Relaxed structures from a DFT study of the gas-phase abstraction SiH3N(CH3)2 + CH3 → SiH3N(CH2)(CH3) + CH4

They can include metastable forms and fragments. Learned potentials proposed many of the starting structures.

A free molecule (2 C, 8 H, 1 N and 1 Si atoms, doublet), relaxed in ωB97X-D3(BJ):
12
pbc="F F F"
C 0.626 1.377 -0.474
H 0.121 1.86 -1.314
H 1.27 1.969 0.18
N 0.031 0.241 0.061
C 0.642 -0.32 1.256
H 1.656 -0.712 1.056
H 0.024 -1.142 1.648
H 0.72 0.451 2.041
Si -1.035 -0.725 -0.909
H -1.824 0.19 -1.77
H -1.916 -1.493 0.008
H -0.316 -1.696 -1.783
